Relaxed crystal structures

KMnP3O9 (P-6c2), relaxed in r2SCAN+U:
{"group": "P-6c2", "cell": {"a": 6.706, "c": 10.037}, "sites": [["K", "2a", 0, 0, 0], ["Mn", "2c", "1/3", "2/3", 0], ["P", "6k", 0.4392, 0.0554, 0.25], ["O", "6k", 0.4328, 0.2913, 0.25], ["O", "12l", 0.0653, 0.3996, 0.1226]]}

KMnO(PO4) (Pna21), relaxed in r2SCAN+U:
{"group": "Pna2_1", "cell": {"a": 12.496, "b": 6.269, "c": 10.243}, "sites": [["Mn", "4a", 0.3733, 0.5019, 0], ["Mn", "4a", 0.249, 0.2547, 0.2496], ["P", "4a", 0.5019, 0.3313, 0.2489], ["P", "4a", 0.1836, 0.5057, 0.5007], ["K", "4a", 0.3806, 0.7768, 0.3044], ["K", "4a", 0.1068, 0.6858, 0.057], ["O", "4a", 0.489, 0.4819, 0.1325], ["O", "4a", 0.5126, 0.466, 0.3732], ["O", "4a", 0.4017, 0.1878, 0.2656], ["O", "4a", 0.5985, 0.1801, 0.2309], ["O", "4a", 0.223, 0.9695, 0.6304], ["O", "4a", 0.2271, 0.0433, 0.3767], ["O", "4a", 0.112, 0.3118, 0.5306], ["O", "4a", 0.1116, 0.6978, 0.4715], ["O", "4a", 0.2593, 0.5439, 0.6178], ["O", "4a", 0.2602, 0.4591, 0.3863]]}

KMn2(PO4)3 (R-3c), relaxed in r2SCAN+U:
{"group": "R-3c", "cell": {"a": 8.157, "c": 22.798}, "sites": [["K", "6b", 0, 0, 0], ["Mn", "12c", 0, 0, 0.1514], ["P", "18e", 0.2774, 0, 0.25], ["O", "36f", 0.1407, 0.9277, 0.1972], ["O", "36f", 0.2005, 0.1605, 0.0992]]}

MnP2O7 (P21), relaxed in r2SCAN+U:
{"group": "P2_1", "cell": {"a": 4.697, "b": 7.718, "c": 6.84, "beta": 106.19}, "sites": [["Mn", "2a", 0.2204, 0.25, 0.229], ["P", "2a", 0.7745, 0.4843, 0.3968], ["P", "2a", 0.391, 0.5687, 0.0068], ["O", "2a", 0.5855, 0.3246, 0.406], ["O", "2a", 0.0518, 0.4387, 0.3341], ["O", "2a", 0.8696, 0.5881, 0.5911], ["O", "2a", 0.5827, 0.6159, 0.232], ["O", "2a", 0.2795, 0.3843, 0.0156], ["O", "2a", 0.5916, 0.5661, 0.866], ["O", "2a", 0.1514, 0.7048, 0.9577]]}

KMn2(PO4)3 (P213), relaxed in r2SCAN+U:
{"group": "P2_13", "cell": {"a": 9.569}, "sites": [["K", "4a", 0.069, 0.069, 0.069], ["Mn", "4a", 0.5881, 0.5881, 0.5881], ["Mn", "4a", 0.8557, 0.8557, 0.8557], ["P", "12b", 0.6265, 0.456, 0.2769], ["O", "12b", 0.6504, 0.4877, 0.4321], ["O", "12b", 0.7685, 0.4808, 0.2049], ["O", "12b", 0.5797, 0.3018, 0.261], ["O", "12b", 0.5213, 0.5465, 0.2012]]}

MnP2O7 (P-1), relaxed in r2SCAN+U:
{"group": "P-1", "cell": {"a": 4.684, "b": 6.744, "c": 7.778, "alpha": 91.31, "beta": 92.82, "gamma": 105.45}, "sites": [["Mn", "1a", 0, 0, 0], ["Mn", "1h", 0.5, 0.5, 0.5], ["P", "2i", 0.0229, 0.6378, 0.2616], ["P", "2i", 0.3886, 0.7544, 0.8109], ["O", "2i", 0.1231, 0.8289, 0.1579], ["O", "2i", 0.1452, 0.3331, 0.5816], ["O", "2i", 0.1929, 0.534, 0.864], ["O", "2i", 0.2045, 0.9081, 0.8236], ["O", "2i", 0.2954, 0.5626, 0.3046], ["O", "2i", 0.3448, 0.2093, 0.0618], ["O", "2i", 0.4548, 0.7344, 0.622]]}

MnO(PO4) (Pnma), relaxed in r2SCAN+U:
{"group": "Pnma", "cell": {"a": 7.134, "b": 6.082, "c": 7.103}, "sites": [["Mn", "4c", 0.14, 0.25, 0.2444], ["P", "4c", 0.8837, 0.25, 0.878], ["O", "4c", 0.7083, 0.25, 0.0003], ["O", "4c", 0.0657, 0.25, 0.9921], ["O", "8d", 0.8818, 0.4469, 0.741], ["O", "4c", 0.3811, 0.25, 0.1662]]}

KMn2(PO4)3 (R-3), relaxed in r2SCAN+U:
{"group": "R-3", "cell": {"a": 8.015, "c": 22.668}, "sites": [["K", "3a", 0, 0, 0], ["K", "3b", 0, 0, 0.5], ["Mn", "6c", 0, 0, 0.1465], ["Mn", "6c", 0, 0, 0.3471], ["P", "18f", 0.2815, -0.0015, 0.2508], ["O", "18f", 0.1773, 0.9717, 0.1919], ["O", "18f", 0.2215, 0.0918, 0.2999], ["O", "18f", 0.1702, 0.198, 0.0932], ["O", "18f", 0.0866, 0.8677, 0.3982]]}
